Relaxed surfaces of Gd3Rh2Tl3 (P-62m)

Miller indices refer to the conventional cell with roughly a = 7.8 Å, c = 3.7 Å. A slab's termination, or an adsorbate's site, needn't be the most stable one. Unless it was free, the lattice is the bulk crystal's, which may come from another functional.

A (10-10) slab (12 Gd, 8 Rh and 12 Tl atoms, net moment 29.7 μB), relaxed in r2SCAN:
32
Lattice="3.6991 0 0 0 15.368 0 0 0 28.689" pbc="T T F"
Tl 1.85 5.99 7.692
Gd 0 3.274 7.984
Tl 1.85 8.843 9.071
Tl 1.85 0.829 9.17
Rh 1.85 3.826 9.848
Rh 1.85 11.421 10.189
Gd 0 13.649 10.366
Gd 0 6.206 10.511
Gd 0 2.14 11.572
Gd 0 9.967 11.614
Rh 1.85 15.301 12.003
Rh 1.85 7.665 12.143
Tl 1.85 4.739 12.717
Tl 1.85 12.517 12.759
Tl 1.85 1.951 14.346
Gd 0 7.046 14.343
Tl 1.85 9.689 14.345
Gd 0 14.747 14.348
Tl 1.85 12.502 15.936
Tl 1.85 4.732 15.974
Rh 1.85 7.654 16.548
Rh 1.85 15.294 16.664
Gd 0 2.121 17.124
Gd 0 9.948 17.078
Gd 0 6.191 18.183
Gd 0 13.622 18.331
Rh 1.85 11.397 18.504
Rh 1.85 3.802 18.837
Tl 1.85 0.798 19.513
Tl 1.85 8.814 19.613
Gd 0 3.245 20.696
Tl 1.85 5.965 21.005

A (10-10) slab with H added as an adsorbate (24 Gd, 1 H, 16 Rh and 24 Tl atoms, net moment 59.4 μB), relaxed in r2SCAN with the first 36 atoms held:
65
Lattice="7.3983 0 0 0 15.368 0 0 0 28.689" pbc="T T F"
Tl 1.85 5.99 6.442
Tl 5.549 5.99 6.442
Gd 0 3.274 6.734
Gd 3.699 3.274 6.734
Tl 1.85 8.843 7.821
Tl 5.549 8.843 7.821
Tl 1.85 0.829 7.92
Tl 5.549 0.829 7.92
Rh 1.85 3.826 8.598
Rh 5.549 3.826 8.598
Rh 1.85 11.421 8.939
Rh 5.549 11.421 8.939
Gd 0 13.649 9.116
Gd 3.699 13.649 9.116
Gd 0 6.206 9.261
Gd 3.699 6.206 9.261
Gd 0 2.14 10.322
Gd 3.699 2.14 10.322
Gd 0 9.967 10.364
Gd 3.699 9.967 10.364
Rh 1.85 15.301 10.753
Rh 5.549 15.301 10.753
Rh 1.85 7.665 10.893
Rh 5.549 7.665 10.893
Tl 1.85 4.739 11.467
Tl 5.549 4.739 11.467
Tl 1.85 12.517 11.509
Tl 5.549 12.517 11.509
Tl 1.85 1.951 13.096
Tl 5.549 1.951 13.096
Gd 0 7.046 13.093
Gd 3.699 7.046 13.093
Tl 1.85 9.689 13.095
Tl 5.549 9.689 13.095
Gd 0 14.747 13.098
Gd 3.699 14.747 13.098
Tl 1.85 4.704 14.678
Tl 5.549 4.706 14.665
Tl 1.85 12.451 14.714
Tl 5.549 12.496 14.672
Rh 1.85 7.615 15.249
Rh 5.549 7.645 15.316
Rh 1.85 15.289 15.377
Rh 5.549 15.327 15.372
Gd 0.002 9.961 15.832
Gd 3.697 9.961 15.832
Gd 0.002 2.129 15.852
Gd 3.698 2.129 15.852
Gd 3.712 6.135 16.884
Gd 7.386 6.135 16.884
Gd 3.702 13.643 17.052
Gd 7.395 13.643 17.052
Rh 5.549 11.393 17.259
Rh 1.85 11.299 17.473
Rh 1.85 3.809 17.578
Rh 5.549 3.783 17.561
Tl 1.85 0.805 18.237
Tl 5.549 0.792 18.237
H 1.85 12.885 18.151
Tl 1.85 8.693 18.262
Tl 5.549 8.775 18.336
Gd 3.709 3.25 19.437
Gd 7.389 3.25 19.437
Tl 1.85 5.974 19.731
Tl 5.549 5.946 19.755

A (10-10) slab with H added as an adsorbate (24 Gd, 1 H, 16 Rh and 24 Tl atoms, net moment 59.2 μB), relaxed in r2SCAN with the first 36 atoms held:
65
Lattice="7.3983 0 0 0 15.368 0 0 0 28.689" pbc="T T F"
Tl 1.85 5.99 6.442
Tl 5.549 5.99 6.442
Gd 0 3.274 6.734
Gd 3.699 3.274 6.734
Tl 1.85 8.843 7.821
Tl 5.549 8.843 7.821
Tl 1.85 0.829 7.92
Tl 5.549 0.829 7.92
Rh 1.85 3.826 8.598
Rh 5.549 3.826 8.598
Rh 1.85 11.421 8.939
Rh 5.549 11.421 8.939
Gd 0 13.649 9.116
Gd 3.699 13.649 9.116
Gd 0 6.206 9.261
Gd 3.699 6.206 9.261
Gd 0 2.14 10.322
Gd 3.699 2.14 10.322
Gd 0 9.967 10.364
Gd 3.699 9.967 10.364
Rh 1.85 15.301 10.753
Rh 5.549 15.301 10.753
Rh 1.85 7.665 10.893
Rh 5.549 7.665 10.893
Tl 1.85 4.739 11.467
Tl 5.549 4.739 11.467
Tl 1.85 12.517 11.509
Tl 5.549 12.517 11.509
Tl 1.85 1.951 13.096
Tl 5.549 1.951 13.096
Gd 0 7.046 13.093
Gd 3.699 7.046 13.093
Tl 1.85 9.689 13.095
Tl 5.549 9.689 13.095
Gd 0 14.747 13.098
Gd 3.699 14.747 13.098
Tl 1.811 4.718 14.687
Tl 5.587 4.718 14.687
Tl 1.855 12.47 14.692
Tl 5.543 12.47 14.692
Rh 1.851 7.634 15.294
Rh 5.548 7.634 15.294
Rh 1.885 15.302 15.405
Rh 5.513 15.302 15.405
Gd 0 9.934 15.819
Gd 3.699 9.923 15.788
Gd 0 2.137 15.868
Gd 3.699 2.163 15.858
Gd 0 6.182 16.926
Gd 3.699 6.151 16.893
Gd 0 13.734 16.993
Gd 3.699 13.65 17.061
Rh 1.872 11.405 17.35
Rh 5.526 11.405 17.35
H 0 11.459 17.542
Rh 1.84 3.806 17.58
Rh 5.559 3.806 17.58
Tl 1.864 0.825 18.257
Tl 5.534 0.825 18.257
Tl 1.904 8.752 18.325
Tl 5.494 8.752 18.325
Gd 3.699 3.265 19.448
Gd 0 3.258 19.455
Tl 1.859 5.957 19.783
Tl 5.539 5.957 19.783

A (10-10) slab with H added as an adsorbate (24 Gd, 1 H, 16 Rh and 24 Tl atoms, net moment 59.1 μB), relaxed in r2SCAN with the first 36 atoms held:
65
Lattice="7.3983 0 0 0 15.368 0 0 0 28.689" pbc="T T F"
Tl 1.85 5.99 6.442
Tl 5.549 5.99 6.442
Gd 0 3.274 6.734
Gd 3.699 3.274 6.734
Tl 1.85 8.843 7.821
Tl 5.549 8.843 7.821
Tl 1.85 0.829 7.92
Tl 5.549 0.829 7.92
Rh 1.85 3.826 8.598
Rh 5.549 3.826 8.598
Rh 1.85 11.421 8.939
Rh 5.549 11.421 8.939
Gd 0 13.649 9.116
Gd 3.699 13.649 9.116
Gd 0 6.206 9.261
Gd 3.699 6.206 9.261
Gd 0 2.14 10.322
Gd 3.699 2.14 10.322
Gd 0 9.967 10.364
Gd 3.699 9.967 10.364
Rh 1.85 15.301 10.753
Rh 5.549 15.301 10.753
Rh 1.85 7.665 10.893
Rh 5.549 7.665 10.893
Tl 1.85 4.739 11.467
Tl 5.549 4.739 11.467
Tl 1.85 12.517 11.509
Tl 5.549 12.517 11.509
Tl 1.85 1.951 13.096
Tl 5.549 1.951 13.096
Gd 0 7.046 13.093
Gd 3.699 7.046 13.093
Tl 1.85 9.689 13.095
Tl 5.549 9.689 13.095
Gd 0 14.747 13.098
Gd 3.699 14.747 13.098
Tl 1.836 4.712 14.66
Tl 5.558 4.701 14.692
Tl 1.852 12.475 14.652
Tl 5.545 12.477 14.66
Rh 1.843 7.624 15.314
Rh 5.55 7.617 15.297
Rh 1.851 15.264 15.378
Rh 5.545 15.275 15.424
Gd 3.699 9.927 15.804
Gd 7.394 9.931 15.805
Gd 3.703 2.145 15.872
Gd 7.391 2.142 15.877
Gd 3.7 6.119 16.896
Gd 7.388 6.114 16.913
Gd 3.705 13.603 17.04
Gd 7.389 13.606 17.034
Rh 1.847 11.386 17.232
Rh 5.546 11.36 17.245
Rh 1.848 3.792 17.551
Rh 5.535 3.779 17.582
Tl 1.847 0.755 18.187
Tl 5.543 0.819 18.249
Tl 5.543 8.769 18.349
Tl 1.846 8.848 18.362
Gd 0.096 3.202 19.533
Gd 3.59 3.194 19.54
Tl 5.522 5.894 19.697
Tl 1.857 6.028 19.701
H 1.839 2.899 20.833

A (10-10) slab with CH3 added as an adsorbate (1 C, 24 Gd, 3 H, 16 Rh and 24 Tl atoms, net moment 59 μB), relaxed in r2SCAN with the first 36 atoms held:
68
Lattice="7.3983 0 0 0 15.368 0 0 0 28.689" pbc="T T F"
Tl 1.85 5.99 6.442
Tl 5.549 5.99 6.442
Gd 0 3.274 6.734
Gd 3.699 3.274 6.734
Tl 1.85 8.843 7.821
Tl 5.549 8.843 7.821
Tl 1.85 0.829 7.92
Tl 5.549 0.829 7.92
Rh 1.85 3.826 8.598
Rh 5.549 3.826 8.598
Rh 1.85 11.421 8.939
Rh 5.549 11.421 8.939
Gd 0 13.649 9.116
Gd 3.699 13.649 9.116
Gd 0 6.206 9.261
Gd 3.699 6.206 9.261
Gd 0 2.14 10.322
Gd 3.699 2.14 10.322
Gd 0 9.967 10.364
Gd 3.699 9.967 10.364
Rh 1.85 15.301 10.753
Rh 5.549 15.301 10.753
Rh 1.85 7.665 10.893
Rh 5.549 7.665 10.893
Tl 1.85 4.739 11.467
Tl 5.549 4.739 11.467
Tl 1.85 12.517 11.509
Tl 5.549 12.517 11.509
Tl 1.85 1.951 13.096
Tl 5.549 1.951 13.096
Gd 0 7.046 13.093
Gd 3.699 7.046 13.093
Tl 1.85 9.689 13.095
Tl 5.549 9.689 13.095
Gd 0 14.747 13.098
Gd 3.699 14.747 13.098
Tl 1.853 12.473 14.648
Tl 1.842 4.71 14.664
Tl 5.558 4.7 14.693
Tl 5.545 12.477 14.66
Rh 1.847 7.626 15.318
Rh 5.552 7.617 15.298
Rh 1.85 15.262 15.371
Rh 5.549 15.281 15.425
Gd 3.702 9.928 15.806
Gd 7.395 9.929 15.803
Gd 3.709 2.146 15.875
Gd 7.39 2.144 15.88
Gd 3.709 6.117 16.896
Gd 7.391 6.114 16.911
Gd 3.709 13.602 17.038
Gd 7.389 13.606 17.031
Rh 1.847 11.396 17.227
Rh 5.55 11.361 17.244
Rh 1.856 3.796 17.586
Rh 5.541 3.77 17.581
Tl 1.856 0.748 18.16
Tl 5.548 0.822 18.258
Tl 5.549 8.763 18.345
Tl 1.846 8.867 18.36
Gd 0.118 3.194 19.564
Gd 3.579 3.187 19.562
Tl 5.54 5.874 19.689
Tl 1.874 6.071 19.678
C 1.77 2.711 21.417
H 1.229 1.755 21.527
H 2.671 2.563 22.033
H 1.202 3.468 21.986

A (10-10) slab (6 Gd, 4 Rh and 6 Tl atoms, net moment 14.8 μB), relaxed in r2SCAN with the first 6 atoms held:
16
Lattice="3.6991 0 0 0 7.684 0 0 0 27.0937" pbc="T T F"
Tl 1.85 0.921 11.154
Gd 0 3.217 12.749
Tl 1.85 5.842 12.749
Tl 1.85 0.921 14.345
Rh 1.85 3.842 14.967
Gd 0 6.076 15.535
Tl 1.85 4.952 7.525
Rh 1.85 7.589 8.56
Gd 0 2.127 8.827
Gd 0 6.069 10.016
Rh 1.85 3.741 10.33
Gd 0 2.311 16.595
Rh 1.85 7.683 17.247
Tl 1.85 4.699 17.894
Gd 0 7.085 19.127
Tl 1.85 2.052 19.543

A (11-21) slab (12 Gd, 8 Rh and 12 Tl atoms, net moment 29 μB), relaxed in r2SCAN with the first 16 atoms held:
32
Lattice="8.528 0 0 -1.8572 8.3233 0 0 0 24.7613" pbc="T T F"
Tl 3.434 4.285 10.355
Gd 1.449 1.808 10.843
Tl 6.896 0.514 11.103
Tl -1 6.842 11.103
Gd 6.516 3.675 11.525
Gd 2.168 7.159 11.525
Rh 4.264 1.773 11.742
Rh 0.802 4.548 11.742
Tl 5.039 6.287 13.02
Gd 3.054 3.81 13.508
Tl 2.462 0.521 13.768
Tl -0.028 2.517 13.768
Gd 5.63 0.838 14.19
Gd -0.408 5.677 14.19
Rh 5.869 3.775 14.407
Rh 2.407 6.55 14.407
Tl 1.863 2.324 7.758
Gd 6.562 8.188 8.317
Tl 5.954 4.871 8.419
Tl 3.457 6.871 8.419
Gd 4.862 1.677 8.974
Gd 0.578 5.111 8.974
Rh 7.727 2.491 9.066
Rh 0.749 8.084 9.066
Gd 4.66 5.815 16.176
Tl 6.67 8.322 16.342
Tl 3.952 2.474 16.461
Tl 1.554 4.396 16.461
Gd 7.149 2.949 16.7
Gd 1.321 7.62 16.7
Rh 5.786 0.331 16.776
Rh -0.937 5.719 16.776

A (11-20) slab (9 Gd, 6 Rh and 9 Tl atoms, net moment 22.9 μB), relaxed in r2SCAN with the first 8 atoms held:
24
Lattice="3.6991 0 0 0 13.309 0 0 0 25.9849" pbc="T T F"
Rh 1.85 4.436 11.532
Rh 1.85 8.873 11.532
Gd 0 6.655 12.157
Gd 0 2.786 13.14
Gd 0 10.523 13.14
Tl 1.85 0 13.374
Tl 1.85 5.059 14.453
Tl 1.85 8.25 14.453
Rh 1.85 2.081 8.006
Rh 1.85 11.228 8.006
Gd 0 0 8.32
Gd 0 3.854 9.307
Gd 0 9.455 9.307
Tl 1.85 6.655 9.463
Tl 1.85 1.612 10.684
Tl 1.85 11.697 10.684
Rh 1.85 2.246 15.406
Rh 1.85 11.063 15.406
Gd 0 0 15.999
Gd 0 3.81 16.868
Gd 0 9.499 16.868
Tl 1.85 6.655 17.304
Tl 1.85 1.552 18.364
Tl 1.85 11.757 18.364

A (20-21) slab (15 Gd, 10 Rh and 15 Tl atoms, net moment 36 μB), relaxed in r2SCAN with the first 14 atoms held:
40
Lattice="7.684 0 0 3.842 9.9507 0 0 0 26.9243" pbc="T T F"
Tl 1.842 1.375 11.813
Rh 3.842 5.609 12.638
Gd 5.45 8.088 12.647
Tl 6.763 0.308 12.999
Gd 4.467 2.75 13.05
Tl 6.763 5.192 13.101
Gd 9.292 7.364 13.452
Rh 7.684 9.842 13.462
Tl 1.842 4.125 14.287
Gd 1.608 0.887 15.121
Rh 3.842 8.359 15.111
Tl 6.763 3.058 15.473
Gd 4.467 5.501 15.524
Tl 6.763 7.943 15.574
Gd 5.414 2.659 7.798
Rh 4.019 0.194 8.022
Tl 2.903 4.882 7.997
Tl 10.627 9.715 8.078
Gd 8.287 7.13 8.236
Gd 1.669 1.896 8.576
Rh 7.777 4.273 8.697
Tl 5.652 8.656 9.247
Rh 3.877 2.874 10.016
Gd 5.438 5.351 10.17
Tl 2.929 7.525 10.502
Gd 8.321 9.94 10.611
Tl 6.754 2.474 10.681
Rh 7.679 7.08 10.872
Gd 9.301 4.617 11.008
Gd 5.438 0.174 15.881
Rh 3.818 2.656 16.062
Tl 9.513 6.905 16.984
Gd 1.645 3.64 17.542
Rh 7.76 1.231 17.554
Gd 4.506 8.32 17.847
Tl 6.815 5.775 18.005
Tl 2.905 0.677 18.134
Rh 4.044 5.37 18.118
Gd 5.363 2.933 18.313
Tl 9.584 9.711 19.126

A (21-30) slab (15 Gd, 10 Rh and 15 Tl atoms, net moment 37.4 μB), relaxed in r2SCAN with the first 14 atoms held:
40
Lattice="3.6991 0 0 0 20.3299 0 0 0 26.7082" pbc="T T F"
Gd 0 6.653 11.238
Tl 1.85 13.417 11.176
Tl 1.85 18.589 11.279
Gd 0 10.638 11.473
Rh 1.85 15.973 12.72
Gd 0 3.04 12.935
Tl 1.85 8.653 13.191
Rh 1.85 11.617 13.559
Tl 1.85 0.348 13.691
Tl 1.85 5.52 13.794
Gd 0 13.913 13.753
Gd 0 17.898 13.988
Rh 1.85 2.904 15.236
Gd 0 10.3 15.45
Tl 1.85 14.727 7.813
Rh 1.85 1.27 8.028
Gd 0 8.867 8.159
Tl 1.85 6.118 8.534
Tl 1.85 11.679 8.515
Gd 0 19.606 8.627
Rh 1.85 17.354 8.776
Gd 0 3.322 8.934
Rh 1.85 8.735 10.096
Gd 0 16.122 10.484
Tl 1.85 1.376 10.732
Rh 1.85 4.344 10.936
Tl 1.85 15.902 15.711
Tl 1.85 7.666 16.191
Rh 1.85 18.892 16.175
Gd 0 0.935 16.264
Tl 1.85 12.755 16.311
Gd 0 4.861 16.434
Gd 0 17.617 17.816
Rh 1.85 10.041 17.909
Rh 1.85 5.817 18.299
Tl 1.85 2.997 18.515
Gd 0 7.851 18.795
Gd 0 11.805 18.842
Tl 1.85 14.81 18.792
Tl 1.85 20.195 18.885
